Relaxed point defects in BaSnO3 (Pm-3m)

Each is one defect in a periodic cell, named by the atoms that it adds and removes. Nearby atoms may have rearranged, and its site needn't be the most stable one. Unless it was free, the lattice is the bulk crystal's, which may come from another functional.

One O vacancy (Ba12O35Sn12, charge +2), loosely relaxed in r2SCAN+rVV10:
59
Lattice="4.1181 8.2362 4.1181 4.1181 4.1181 -8.2362 -4.1181 8.2362 -4.1181" pbc="T T T"
O 0.132 12.351 -10.348
Ba 2.062 10.239 -10.233
Ba 2.072 14.462 -10.237
O 2.056 8.183 -8.196
O 0 10.293 -8.235
O 2.062 12.342 -8.211
Sn 0.02 12.361 -8.242
Sn 4.109 12.354 -8.235
O 2.102 16.533 -8.242
Ba 2.06 6.175 -6.177
O 4.128 8.231 -6.182
Ba -2.062 10.347 -6.239
Ba 2.082 10.316 -6.203
O -0.021 12.347 -6.176
O 4.109 12.349 -6.174
Ba 2.059 14.411 -6.178
Ba 6.139 14.426 -6.207
O 4.137 16.476 -6.178
O -0.131 8.232 -6.124
O 2.062 4.166 -4.161
O -0.137 6.231 -4.124
O 4.145 6.18 -4.13
Sn 0.169 8.236 -4.113
O 2.13 8.224 -4.124
Sn 4.169 8.244 -4.116
O -0.17 10.23 -4.119
O 4.117 10.293 -4.117
Sn -0.028 12.338 -4.12
O 2.016 12.292 -4.115
Sn 4.067 12.341 -4.121
Sn 8.067 12.349 -4.122
O 6.105 12.359 -4.109
O -0.005 14.413 -4.111
O 4.093 14.406 -4.108
O 2.057 16.478 -4.14
Sn 4.098 16.46 -4.113
O 0.001 4.115 -2.059
O -0.124 8.228 -2.108
O 4.13 8.235 -2.063
O 0.001 12.351 -2.059
O 4.105 12.357 -2.055
Ba 2.046 14.359 -2.118
Ba 2.098 6.159 -2.029
Ba 2.087 10.306 -2.023
Ba 6.154 10.27 -2.033
O 0.136 2 0.009
Sn 0.01 4.104 0.002
O 2.052 4.148 -0.001
O -0.004 6.175 -0.003
O 2.059 8.235 -0.002
Sn 4.127 8.231 -0.001
O 0.003 10.29 -0.005
O 4.123 10.292 0
O 2.066 12.318 0.003
Sn 0.028 12.365 0.001
Sn 4.108 12.363 -0.003
O 0.171 14.474 -0.002
Ba 2.031 6.162 2.022
O 4.239 8.242 2.108

One O vacancy (Ba12O35Sn12, charge +1, atomic moments summing to 0.7 μB), relaxed in r2SCAN+rVV10:
59
Lattice="4.1181 8.2362 4.1181 4.1181 4.1181 -8.2362 -4.1181 8.2362 -4.1181" pbc="T T T"
O 0.093 12.351 -10.306
Ba 2.062 10.246 -10.243
Ba 2.063 14.459 -10.243
O 2.059 8.202 -8.207
O -0.001 10.293 -8.236
O 4.108 10.297 -8.23
Sn 0.01 12.359 -8.231
O 2.061 12.351 -8.201
Sn 4.113 12.353 -8.226
O 4.116 14.407 -8.233
O 2.077 16.505 -8.235
Ba 2.059 6.175 -6.177
O -0.092 8.233 -6.166
O 4.116 8.236 -6.174
Ba -2.062 10.339 -6.229
Ba 2.063 10.302 -6.186
O 4.129 12.347 -6.17
O -0.022 12.352 -6.175
Ba 2.059 14.411 -6.177
O 4.138 16.47 -6.179
O 2.057 16.469 -4.151
O 2.059 4.148 -4.148
O -0.09 6.188 -4.126
O 4.124 6.184 -4.121
Sn 0.051 8.235 -4.116
O 2.063 8.234 -4.124
Sn 4.13 8.242 -4.117
O -0.112 10.277 -4.119
O 4.117 10.293 -4.118
O 2.041 12.318 -4.122
Sn 4.106 12.344 -4.12
O 6.174 12.35 -4.11
Sn -0.015 12.353 -4.118
Sn 8.186 12.35 -4.12
O 0 14.415 -4.12
O 4.114 14.401 -4.116
Sn 4.108 16.462 -4.123
O 0 4.115 -2.059
O -0.082 8.232 -2.068
O 4.109 8.236 -2.067
Ba 6.173 10.284 -2.051
O 0.001 12.351 -2.059
O 4.118 12.351 -2.063
Ba 2.055 14.362 -2.112
Ba 2.068 6.171 -2.048
Ba 2.066 10.298 -2.048
O 0.089 2.043 0.009
Sn 0.005 4.119 0.004
O 2.053 4.153 0.007
O 2.059 8.235 -0.002
Sn 4.122 8.232 -0.011
O 4.129 10.288 -0.007
O 2.065 12.313 -0.005
Sn 4.113 12.348 -0.004
Sn 0.015 12.35 0
O 0.112 14.427 0
Ba 2.052 6.17 2.048
Ba 2.05 10.296 2.049
O 4.197 8.237 2.068

One Ba vacancy (Ba11O36Sn12, charge -2), loosely relaxed in r2SCAN+rVV10:
59
Lattice="4.1181 8.2362 4.1181 4.1181 4.1181 -8.2362 -4.1181 8.2362 -4.1181" pbc="T T T"
O -0.069 12.276 -10.297
O 2.068 8.252 -8.261
Sn 0.029 12.38 -8.262
Sn 0.011 8.242 -8.243
O -0.019 10.299 -8.228
O 2.061 12.281 -8.162
O 2.059 16.551 -8.169
Ba 2.093 6.187 -6.173
O 0.025 8.222 -6.185
O 4.044 8.305 -6.181
Ba -2.045 10.304 -6.155
Ba 2.065 10.293 -6.186
O 4.142 12.341 -6.19
O -0.004 12.353 -6.184
Ba 2.051 14.403 -6.21
O 4.121 16.486 -6.184
O -2.051 8.169 -4.213
O 0.085 10.294 -4.198
O 2.063 12.374 -4.151
Sn 0.003 4.123 -4.119
O 2.06 4.11 -4.119
O 0.012 6.18 -4.14
O 4.051 6.176 -4.051
O 2.062 8.229 -4.121
Sn 4.142 8.208 -4.149
Sn -4.085 8.258 -4.096
Sn -0.017 8.262 -4.098
O 4.101 10.29 -4.107
Sn -0.023 12.326 -4.104
Sn 4.123 12.346 -4.133
O 6.182 12.335 -4.121
O 0.014 14.408 -4.136
O 4.136 14.413 -4.134
O 2.063 16.466 -4.118
O 0 4.125 -2.061
Ba -2.055 6.193 -2.067
Ba 2.059 6.177 -2.064
O 0.071 8.166 -2.067
O 4.111 8.244 -2.064
Ba 2.035 10.283 -2.076
Ba 6.184 10.293 -2.07
O 0.092 12.422 -2.069
O 4.113 12.356 -2.067
Ba 2.057 14.413 -2.061
O -0.077 2.057 -0.079
O 2.064 4.183 -0.075
Sn 0.034 4.095 0.024
O 0.009 6.176 -0.008
O 2.057 8.232 -0.003
Sn 4.115 8.229 -0.006
Sn -0.026 8.256 -0.037
O 4.121 10.294 -0.003
Sn -0.024 12.331 -0.035
O 2.063 12.359 0.007
O 0.01 14.412 -0.011
O 0.074 10.295 0.071
Ba 2.064 6.16 2.053
O 4.108 8.227 2.053
Ba 2.063 10.293 2.053

One Sn vacancy (Ba12O36Sn11, charge -4), loosely relaxed in r2SCAN+rVV10:
59
Lattice="4.1181 8.2362 4.1181 4.1181 4.1181 -8.2362 -4.1181 8.2362 -4.1181" pbc="T T T"
O -0.007 12.357 -10.143
Sn 0.006 8.237 -8.243
O 2.047 8.283 -8.241
O 0.005 10.278 -8.189
Sn -0.017 12.34 -8.182
O 2.075 12.356 -8.198
O 4.115 14.395 -8.237
O 2.039 16.423 -8.222
Ba 2.189 6.04 -6.318
O 0.057 8.221 -6.2
O 4.099 8.286 -6.157
Ba 2.057 10.287 -6.19
O 0.023 12.357 -6.165
O 4.087 12.351 -6.193
Ba 2.071 14.424 -6.175
O 4.118 16.431 -6.165
Ba -2.198 10.16 -6.053
O 0.025 14.397 -4.176
O 2.082 16.483 -4.172
Sn -0.005 4.118 -4.113
O 2.037 4.109 -4.066
O 0.043 6.16 -4.112
O 4.095 6.194 -4.06
O -1.905 8.242 -4.13
Sn 0.056 8.222 -4.136
O 2.072 8.235 -4.093
Sn 4.127 8.236 -4.127
O 0.062 10.312 -4.145
O 4.059 10.279 -4.094
O 6.025 12.349 -4.107
Sn -0.007 12.355 -4.11
O 2.047 12.356 -4.145
Sn 4.064 12.37 -4.102
O 4.077 14.432 -4.128
Ba -2.207 6.301 -2.207
Ba -2.211 10.15 -2.211
Ba 6.319 10.431 -2.184
O 0.001 4.163 -2.073
Ba 2.048 6.168 -2.062
O 4.097 8.235 -2.073
O 0.02 12.302 -2.081
O 0.033 8.24 -2.045
Ba 2.061 10.305 -2.048
O 4.061 12.369 -2.038
Ba 1.932 14.55 -1.921
Sn 4.136 8.251 -0.056
O 0.007 2.22 0.005
Sn 0 4.185 -0.002
O 2.081 4.168 -0.016
O 0.004 6.196 0.001
Sn 0.001 8.237 -0.001
O 2.045 8.236 -0.04
O 4.116 10.313 -0.049
Sn 0.002 12.289 0
O 2.072 12.307 0.004
O -0.005 14.254 -0.009
O 4.127 8.234 1.905
Ba 2.212 6.325 2.209
Ba 2.208 10.171 2.206

One Sn vacancy (Ba12O36Sn11, charge -3, atomic moments summing to 0.9 μB), loosely relaxed in r2SCAN+rVV10:
59
Lattice="4.1181 8.2362 4.1181 4.1181 4.1181 -8.2362 -4.1181 8.2362 -4.1181" pbc="T T T"
O -0.016 12.352 -10.152
Sn 0 8.237 -8.237
O 2.046 8.268 -8.239
O 0.008 10.279 -8.191
Sn -0.006 12.342 -8.175
O 2.075 12.358 -8.206
O 2.045 16.434 -8.229
Ba 2.18 6.048 -6.308
O 0.041 8.22 -6.19
O 4.103 8.277 -6.162
Ba 2.056 10.287 -6.184
O 4.095 12.349 -6.192
O 0.019 12.359 -6.161
Ba 2.066 14.424 -6.176
O 4.113 16.449 -6.166
Ba -2.192 10.163 -6.055
O 0.017 14.4 -4.167
O 2.072 16.486 -4.156
Sn 0.001 4.118 -4.119
O 2.048 4.105 -4.082
O 0.043 6.159 -4.107
O 4.102 6.192 -4.07
O -1.915 8.24 -4.137
Sn 0.062 8.222 -4.126
O 2.076 8.238 -4.094
Sn 4.13 8.237 -4.129
O 0.052 10.309 -4.138
O 4.068 10.283 -4.101
Sn -0.01 12.354 -4.108
O 2.044 12.354 -4.143
Sn 4.058 12.369 -4.112
O 6.035 12.352 -4.1
O 4.077 14.432 -4.132
Ba -2.184 6.283 -2.185
Ba -2.187 10.171 -2.188
Ba 6.312 10.428 -2.184
O 0.007 4.143 -2.072
Ba 2.053 6.168 -2.063
O 4.101 8.232 -2.077
Ba 2.063 10.304 -2.054
O 0.017 12.313 -2.076
O 0.025 8.242 -2.045
O 4.077 12.371 -2.048
Ba 1.939 14.543 -1.929
Sn 4.126 8.25 -0.063
O 0.004 2.209 0.002
Sn -0.001 4.19 -0.001
O 2.075 4.157 -0.009
O -0.001 6.197 -0.005
Sn 0.001 8.237 -0.001
O 2.045 8.234 -0.032
O 0.003 10.277 0.004
O 4.112 10.312 -0.047
Sn 0.003 12.283 -0.001
O 2.074 12.322 0.001
O -0.002 14.264 -0.005
O 4.136 8.24 1.914
Ba 2.19 6.303 2.188
Ba 2.185 10.19 2.182

One interstitial O atom (Ba12O37Sn12, charge -2), loosely relaxed in r2SCAN+rVV10:
61
Lattice="4.1181 8.2362 4.1181 4.1181 4.1181 -8.2362 -4.1181 8.2362 -4.1181" pbc="T T T"
O 0.094 12.355 -10.272
Ba 2.063 10.222 -10.115
Ba 2.049 14.531 -10.116
O 3.813 6.217 -8.197
Sn 4.119 8.216 -8.197
Sn -0.02 8.252 -8.202
O -0.006 10.314 -8.202
Sn -0.005 12.377 -8.232
Sn 4.102 12.371 -8.213
O 4.095 14.445 -8.186
Sn 4.11 16.528 -8.198
O 3.805 18.526 -8.232
O 2.031 8.291 -8.138
O 2.05 12.374 -8.125
O 2.011 16.455 -8.144
Ba -2.077 10.405 -6.329
Ba 2.036 6.198 -6.152
O -0.095 8.232 -6.16
O -0.07 12.408 -6.182
O 4.153 12.355 -6.172
Ba 2.044 14.435 -6.16
O 4.13 8.29 -6.138
Ba 2.042 10.275 -6.112
Ba 6.183 10.338 -6.137
Ba 6.19 14.402 -6.129
O 4.134 16.492 -6.136
O 2.061 4.096 -4.203
O 2.078 12.417 -4.194
O 2.043 16.489 -4.166
Sn -0.028 4.176 -4.116
O 0.276 6.174 -4.065
O 4.09 6.192 -4.097
O -2.08 7.103 -4.103
Sn -3.84 8.261 -4.099
Sn -0.302 8.251 -4.1
O 2.022 8.257 -4.084
Sn 4.056 8.261 -4.081
O -2.063 9.412 -4.105
O 0.294 10.338 -4.117
O 4.101 10.317 -4.083
Sn -0.021 12.333 -4.122
Sn 4.153 12.371 -4.117
O 6.189 12.369 -4.093
O -0.013 14.421 -4.1
O 4.116 14.438 -4.136
Ba 2.039 14.335 -2.205
Ba 2.024 6.226 -2.061
Ba 2.022 10.288 -2.065
Ba 6.174 10.354 -2.094
O 4.057 12.374 -2.059
O -0.007 4.115 -2.038
O 4.082 8.243 -2.026
O -0.098 8.28 -2.024
O -0.002 12.359 -2.042
O 2.048 4.174 0.034
O 0.003 6.184 0.004
O 2.045 8.26 0.004
Sn 4.107 8.262 0.015
O 4.094 10.328 0.003
O 2.042 12.331 0.028
O 4.161 8.267 2.063

One interstitial O atom (Ba12O37Sn12, charge -1, atomic moments summing to 0.9 μB), loosely relaxed in r2SCAN+rVV10:
61
Lattice="4.1181 8.2362 4.1181 4.1181 4.1181 -8.2362 -4.1181 8.2362 -4.1181" pbc="T T T"
O 0.086 12.364 -10.279
Ba 2.059 10.233 -10.121
Ba 2.05 14.519 -10.122
O 3.857 6.214 -8.211
Sn 4.111 8.223 -8.201
Sn -0.018 8.252 -8.203
O -0.01 10.315 -8.207
Sn -0.008 12.378 -8.231
Sn 4.108 12.371 -8.212
O 4.113 14.445 -8.193
O 2.02 16.455 -8.155
Sn 4.106 16.522 -8.201
O 3.848 18.53 -8.228
O 2.033 8.295 -8.142
O 2.053 12.374 -8.142
Ba -2.081 10.396 -6.319
Ba 2.042 6.197 -6.156
O -0.095 8.237 -6.154
O -0.062 12.4 -6.177
O 4.15 12.356 -6.166
Ba 2.045 14.434 -6.159
O 4.126 8.283 -6.14
Ba 2.051 10.296 -6.128
Ba 6.173 10.321 -6.143
Ba 6.179 14.42 -6.139
O 4.134 16.49 -6.14
O 2.058 4.097 -4.189
O 2.07 12.417 -4.179
O 2.04 16.489 -4.158
Sn -0.021 4.169 -4.114
O 0.229 6.178 -4.073
O 4.091 6.195 -4.098
O -2.083 7.258 -4.104
Sn -4.006 8.258 -4.1
Sn -0.139 8.254 -4.096
O 2.022 8.256 -4.09
Sn 4.069 8.261 -4.085
O -2.061 9.257 -4.102
O 0.249 10.334 -4.115
O 4.1 10.316 -4.085
Sn -0.016 12.341 -4.117
Sn 4.141 12.371 -4.113
O 6.188 12.368 -4.091
O -0.03 14.42 -4.098
O 4.119 14.436 -4.126
Ba 2.039 14.344 -2.198
Ba 2.034 6.209 -2.057
Ba 2.034 10.307 -2.056
Ba 6.162 10.332 -2.075
O 4.067 12.373 -2.057
O -0.007 4.124 -2.039
O 4.079 8.246 -2.031
O -0.083 8.276 -2.03
O -0.005 12.36 -2.041
O 2.048 4.093 0.032
O 0.017 6.183 0.004
O 2.045 8.26 0.01
Sn 4.101 8.259 0.016
O 4.08 10.328 0.009
O 2.043 12.411 0.024
O 4.159 8.263 2.07

One interstitial Ba atom (Ba13O36Sn12, charge +2), loosely relaxed in r2SCAN+rVV10:
61
Lattice="4.1181 8.2362 4.1181 4.1181 4.1181 -8.2362 -4.1181 8.2362 -4.1181" pbc="T T T"
O 0.202 12.544 -10.339
Ba 2.063 14.429 -9.003
Sn 0.036 8.235 -8.272
O -0.047 10.292 -8.338
O 2.065 8.289 -8.21
Sn -0.047 12.311 -8.246
O 2.069 12.19 -8.064
O 2.067 16.644 -8.046
Ba -2.089 10.273 -6.528
Ba 2.087 6.165 -6.226
O 4.296 8.057 -6.21
O 0.019 8.211 -6.245
Ba 2.078 10.29 -6.209
O -0.011 12.336 -6.215
O 4.181 12.33 -6.177
O 4.194 16.493 -6.184
Ba 2.096 14.437 -5.905
O -2.064 8.061 -4.385
O 0.193 10.29 -4.339
O 2.043 4.073 -4.212
Sn 0.06 8.174 -4.208
O 2.062 8.233 -4.156
O 4.066 10.301 -4.192
Sn 0.05 12.399 -4.185
O 2.058 16.476 -4.158
O 0.061 6.17 -4.144
Sn 4.064 8.296 -4.105
Sn 4.14 12.342 -4.136
O 6.175 12.3 -4.067
O 2.076 12.398 -4.111
O 0.057 14.418 -4.117
O 4.147 14.41 -4.146
O 3.943 6.18 -3.95
Ba -2.054 10.284 -3.437
O -0.056 4.163 -2.138
Ba -2.055 6.222 -2.101
Ba 2.04 6.179 -2.104
O 4.099 8.287 -2.069
O -0.181 8.397 -2.103
Ba 2.029 10.307 -2.085
Ba 6.144 10.298 -2.089
O -0.194 12.185 -2.092
O 4.115 12.342 -2.1
Ba 2.093 14.41 -2.108
O -0.17 2.057 -0.251
O 2.05 4.294 -0.234
Sn -0.056 4.172 -0.094
O 2.054 8.17 -0.106
O 2.063 12.422 -0.123
Sn 4.097 12.366 -0.062
O -0.006 6.178 -0.032
Sn 0.059 8.185 0.016
Sn 4.081 8.237 -0.042
O 4.083 10.299 -0.03
Sn 0.066 12.411 0.016
O -0.004 14.415 -0.025
O 0.182 10.298 0.15
Ba 2.053 6.13 2.021
O 4.039 8.19 1.989
Ba 2.055 10.295 2.019
Sn 4.055 8.18 4.024

One interstitial Sn atom (Ba12O36Sn13, charge +4), loosely relaxed in r2SCAN+rVV10:
61
Lattice="4.1181 8.2362 4.1181 4.1181 4.1181 -8.2362 -4.1181 8.2362 -4.1181" pbc="T T T"
O 0.518 12.876 -10.644
Ba 2.217 14.578 -9.414
O 0.011 10.354 -8.413
O 2.037 8.204 -8.293
Sn 4.017 8.289 -8.277
O 4.151 10.277 -8.173
Sn 4.149 12.312 -8.187
Sn 0.025 12.377 -8.147
O 2.065 12.352 -8.071
O 4.235 14.415 -8.083
Sn 4.2 16.526 -8.125
O 2.07 16.583 -8.077
O 4.146 18.524 -8.042
Ba -2.043 10.314 -6.66
Ba 2.059 6.172 -6.197
O 4.117 8.078 -6.185
O 0.089 8.364 -6.194
Ba 6.098 10.228 -6.165
Ba 2.077 10.287 -6.177
Ba 6.13 14.4 -6.2
O -0.133 12.215 -6.104
O 4.161 12.348 -6.14
O 4.088 16.408 -6.12
Ba 2.058 14.401 -5.984
O -2.064 8.199 -4.5
O 2.117 4.129 -4.301
Sn 8.053 12.198 -4.255
O 0.018 6.156 -4.211
O 4.096 10.28 -4.174
O -0.107 14.349 -4.155
Sn 0.064 8.138 -4.146
O 2.045 8.296 -4.055
Sn 4.073 8.267 -4.082
O 1.997 12.237 -4.124
Sn -0.01 12.343 -4.058
Sn 4.075 12.321 -4.096
O 2.03 16.43 -4.088
Sn 4.119 16.444 -4.114
O 4.105 6.176 -3.97
O -0.32 10.215 -3.958
O 6.122 12.349 -3.972
O 4.073 14.381 -4.037
Sn -2.341 9.997 -3.748
O 0.126 4.213 -2.083
Ba 2.049 6.193 -2.076
O -0.164 8.24 -2.063
Ba 6.087 10.239 -2.068
O 4.03 12.277 -2.055
Ba 2.057 14.345 -2.094
Ba -2.036 6.207 -2.046
O 4.108 8.255 -2.044
Ba 2.056 10.282 -1.997
O -0.028 12.358 -1.983
O -0.02 2.045 -0.387
O 2.032 8.192 -0.073
Sn 4.062 8.192 -0.018
O 4.084 10.28 0.025
Sn 4.109 12.354 -0.024
O 2.083 12.402 0.078
O 1.975 3.794 0.153
O 3.966 8.067 2.006

One interstitial Sn atom (Ba12O36Sn13, charge +2), loosely relaxed in r2SCAN+rVV10:
61
Lattice="4.1181 8.2362 4.1181 4.1181 4.1181 -8.2362 -4.1181 8.2362 -4.1181" pbc="T T T"
O 0.138 12.475 -10.329
Ba 2.069 14.428 -9.174
O -0.024 10.285 -8.313
O 2.07 8.229 -8.227
Sn -0.031 12.325 -8.241
O 2.077 12.186 -8.087
O 2.076 16.649 -8.071
Ba -2.086 10.28 -6.58
Ba 2.082 6.17 -6.198
O 4.219 8.132 -6.199
O 0.039 8.189 -6.228
Ba 2.066 10.289 -6.193
O 4.17 12.318 -6.167
O 0.004 12.362 -6.206
O 4.19 16.501 -6.175
Ba 2.073 14.418 -5.979
O -2.062 8.274 -4.407
O -0.04 10.29 -4.384
O 2.043 4.099 -4.204
Sn 0.049 8.187 -4.173
O 4.097 10.309 -4.156
Sn 0.04 12.39 -4.157
O 4.115 14.401 -4.154
O 2.051 16.456 -4.166
O 0.012 6.184 -4.141
O 2.049 8.297 -4.128
Sn 4.072 8.293 -4.097
O 2.059 12.343 -4.111
Sn 4.13 12.347 -4.127
O 6.183 12.359 -4.078
O -0.002 14.403 -4.125
Sn 4.145 16.454 -4.145
O 3.941 6.192 -3.982
Sn -2.065 10.283 -3.629
O -0.05 4.169 -2.118
Ba -2.051 6.215 -2.069
Ba 2.049 6.172 -2.088
O -0.108 8.328 -2.087
O 4.09 8.271 -2.062
Ba 2.033 10.305 -2.053
Ba 6.153 10.302 -2.092
O -0.119 12.257 -2.08
O 4.112 12.364 -2.088
Ba 2.078 14.417 -2.097
O 0.04 2.056 -0.279
O 2.049 4.078 -0.261
Sn -0.05 4.161 -0.059
O 2.057 8.18 -0.067
O 2.065 12.412 -0.09
O 0.045 6.162 -0.003
Sn 0.055 8.189 0.025
Sn 4.081 8.225 -0.03
O 4.077 10.298 -0.045
Sn 0.061 12.405 0.025
Sn 4.092 12.372 -0.046
O 0.06 14.427 -0.011
O 0.182 10.297 0.149
O 4.049 8.182 2.008
Ba 2.065 10.292 2.038
Ba 2.056 6.137 2.051
Sn 4.066 8.189 4.058

One interstitial Sn atom (Ba12O36Sn13, charge +3, atomic moments summing to 0.9 μB), loosely relaxed in r2SCAN+rVV10:
61
Lattice="4.1181 8.2362 4.1181 4.1181 4.1181 -8.2362 -4.1181 8.2362 -4.1181" pbc="T T T"
Ba 2.041 10.305 -10.28
O 0.168 12.502 -10.325
Ba 2.069 14.419 -9.286
Sn 4.027 8.287 -8.264
O -0.023 10.277 -8.32
O 2.043 8.192 -8.221
O 4.14 10.276 -8.197
Sn -0.035 12.32 -8.224
Sn 4.152 12.303 -8.184
Sn 4.161 16.496 -8.187
O 4.24 14.398 -8.072
O 2.064 16.59 -8.075
O 2.059 12.234 -8.046
Ba -2.09 10.274 -6.628
Ba 2.057 6.146 -6.174
O 4.197 8.083 -6.186
O 0.021 8.232 -6.189
Ba 6.149 10.243 -6.161
Ba 2.04 10.286 -6.166
O -0.072 12.292 -6.171
Ba 6.157 14.395 -6.179
O 4.149 16.463 -6.152
O 4.176 12.325 -6.141
Ba 2.073 14.417 -5.998
O -2.079 8.299 -4.336
O 2.035 4.095 -4.215
O -0.108 10.272 -4.249
O 4.098 10.288 -4.164
Sn 8.14 12.264 -4.152
O -0.018 6.159 -4.137
Sn 0.057 8.148 -4.138
O 2.045 8.279 -4.084
Sn 4.07 8.272 -4.077
O 2.043 12.309 -4.114
Sn 4.107 12.332 -4.103
Sn 0.045 12.394 -4.125
O -0.038 14.391 -4.121
O 4.083 14.387 -4.092
O 2.031 16.434 -4.131
Sn 4.121 16.436 -4.123
O 6.159 12.364 -4.034
O 3.99 6.174 -3.949
Sn -2.094 10.255 -3.745
O -0.009 4.153 -2.079
Ba 2.048 6.147 -2.061
O -0.159 8.31 -2.07
Ba 6.127 10.269 -2.077
O -0.12 12.248 -2.059
O 4.064 12.321 -2.064
Ba 2.065 14.399 -2.071
O 4.096 8.268 -2.041
Ba 2.033 10.289 -2.021
O 0.069 2.041 -0.216
O 2.033 4.01 -0.127
O 2.037 8.173 -0.067
Sn 4.062 8.209 -0.008
O 4.061 10.28 -0.009
Sn 4.076 12.35 -0.022
O 2.05 12.385 -0.027
O 0.049 14.401 0.028
O 4.034 8.166 2.043

O in place of one Ba atom (Ba11O37Sn12, charge -2), loosely relaxed in r2SCAN+rVV10:
60
Lattice="4.1181 8.2362 4.1181 4.1181 4.1181 -8.2362 -4.1181 8.2362 -4.1181" pbc="T T T"
O 0.909 12.661 -10.665
O -0.41 12.37 -10.027
O 2.084 8.271 -8.304
Sn 0.034 8.258 -8.231
O -0.008 10.309 -8.214
O 4.137 10.302 -8.198
O 2.072 16.581 -8.184
O 4.172 18.564 -8.16
O 2.057 12.279 -8.054
Sn 0.031 12.387 -8.076
Ba 2.084 6.223 -6.168
O 0.174 8.251 -6.2
O 4.025 8.253 -6.178
Ba -2.036 10.333 -6.172
Ba 2.098 10.285 -6.151
O 4.194 12.374 -6.184
Ba 2.088 14.417 -6.182
O 4.106 16.473 -6.175
O -0.019 12.316 -6.091
O -1.983 8.211 -4.554
O 0.002 6.187 -4.172
O 0.024 14.408 -4.175
Sn 0.012 4.13 -4.109
O 2.078 8.223 -4.064
Sn 4.156 8.199 -4.143
Sn -0.011 8.27 -4.12
O 0.119 10.303 -4.14
O 4.118 10.29 -4.135
Sn -0.013 12.328 -4.055
Sn 4.163 12.347 -4.13
O 6.236 12.324 -4.103
O 2.092 12.377 -4.145
O 4.165 14.416 -4.113
O 2.079 16.467 -4.087
O 2.047 4.123 -4.029
O 4.085 6.184 -3.94
O 0.01 4.186 -2.057
Ba -2.029 6.165 -2.052
O -0.002 8.137 -2.079
O 4.153 8.298 -2.066
Ba 2.041 10.281 -2.073
Ba 6.172 10.279 -2.064
O 4.142 12.331 -2.063
Ba 2.108 14.392 -2.103
Ba 2.036 6.198 -2.039
O 0.111 12.485 -2.044
O -0.103 2.074 -0.215
O 2.045 8.246 -0.068
Sn 0.086 16.511 -0.143
Sn 0.038 4.091 0.018
O 2.069 4.185 -0.032
Sn 4.116 8.229 -0.037
Sn -0.04 8.268 -0.042
O 0.06 10.309 0.043
O 4.129 10.296 0.027
Sn -0.016 12.351 -0.023
O 2.07 12.354 0.014
Ba 2.049 6.159 2.038
O 4.023 8.158 1.977
Ba 2.05 10.306 2.027

O in place of one Ba atom (Ba11O37Sn12, charge -1, atomic moments summing to 0.9 μB), loosely relaxed in r2SCAN+rVV10:
60
Lattice="4.1181 8.2362 4.1181 4.1181 4.1181 -8.2362 -4.1181 8.2362 -4.1181" pbc="T T T"
O 0.847 13.061 -10.672
O -0.153 12.326 -10.075
O 2.077 8.24 -8.281
O 0.011 10.318 -8.268
Sn 0.023 8.251 -8.24
O 4.11 10.298 -8.189
O 2.074 16.555 -8.177
O 2.052 12.287 -8.095
O 4.144 18.59 -8.122
Sn 0.034 12.376 -8.024
Ba 2.062 6.225 -6.163
O 4.025 8.216 -6.183
O 0.087 8.278 -6.19
Ba -2.028 10.308 -6.156
O 4.181 12.39 -6.178
Ba 2.095 14.42 -6.184
O 4.118 16.463 -6.179
Ba 2.105 10.278 -6.139
O -0.02 12.274 -6.062
O -2.025 8.134 -4.391
O 0.037 6.179 -4.185
Sn 4.159 8.19 -4.153
O 4.153 10.289 -4.161
O 0.03 14.401 -4.196
Sn 0.017 4.121 -4.118
O 2.084 4.099 -4.108
O 2.078 8.237 -4.085
Sn -0.003 8.262 -4.099
O 0.074 10.289 -4.111
O 2.081 12.346 -4.124
Sn 4.146 12.345 -4.128
O 6.239 12.372 -4.056
O 4.15 14.413 -4.093
O 2.077 16.484 -4.106
O 4.057 6.16 -3.964
Sn -0.023 12.322 -4.033
O 0.019 4.189 -2.065
Ba -2.015 6.164 -2.056
O -0.007 8.109 -2.07
O 4.15 8.297 -2.084
Ba 2.034 10.284 -2.073
Ba 6.155 10.269 -2.064
O 4.142 12.311 -2.063
Ba 2.112 14.385 -2.111
Ba 2.038 6.199 -2.035
O 0.101 12.515 -2.029
O -0.069 2.06 -0.236
O 2.049 8.228 -0.062
Sn 4.117 8.223 -0.059
Sn 0.035 4.095 0.018
O 2.06 4.192 -0.028
Sn -0.035 8.267 -0.036
O 0.081 10.303 0.027
O 4.12 10.293 0.036
Sn -0.018 12.342 -0.018
O 2.068 12.38 0.016
Ba 2.035 6.137 2.029
O 4.053 8.137 1.951
Ba 2.039 10.315 2.013
Sn 4.159 8.254 3.92
